Relaxed surfaces of In4Sb3P (Pmm2)

Miller indices refer to the conventional cell with roughly a = 4.6 Å, b = 9.2 Å, c = 6.4 Å. A slab's termination, or an adsorbate's site, needn't be the most stable one. Unless it was free, the lattice is the bulk crystal's, which may come from another functional.

A (010) slab (8 In, 2 P and 6 Sb atoms), relaxed in r2SCAN+rVV10 with the first 8 atoms held:
16
Lattice="4.4932 0 0 0 6.3516 0 0 0 30.2753" pbc="T T F"
In 0 0.002 11.675
Sb 2.247 4.677 11.675
Sb 0 1.509 14.026
In 2.247 3.182 14.095
P 2.247 4.694 16.18
In 0 6.055 16.18
Sb 0 1.509 18.334
In 2.247 3.182 18.264
P 2.247 4.514 7.041
In 0 5.661 7.606
In 2.247 3.201 9.233
Sb 0 1.535 9.309
Sb 2.247 4.766 20.599
In 0 0.101 20.804
In 2.247 2.709 22.483
Sb 0 1.318 23.371
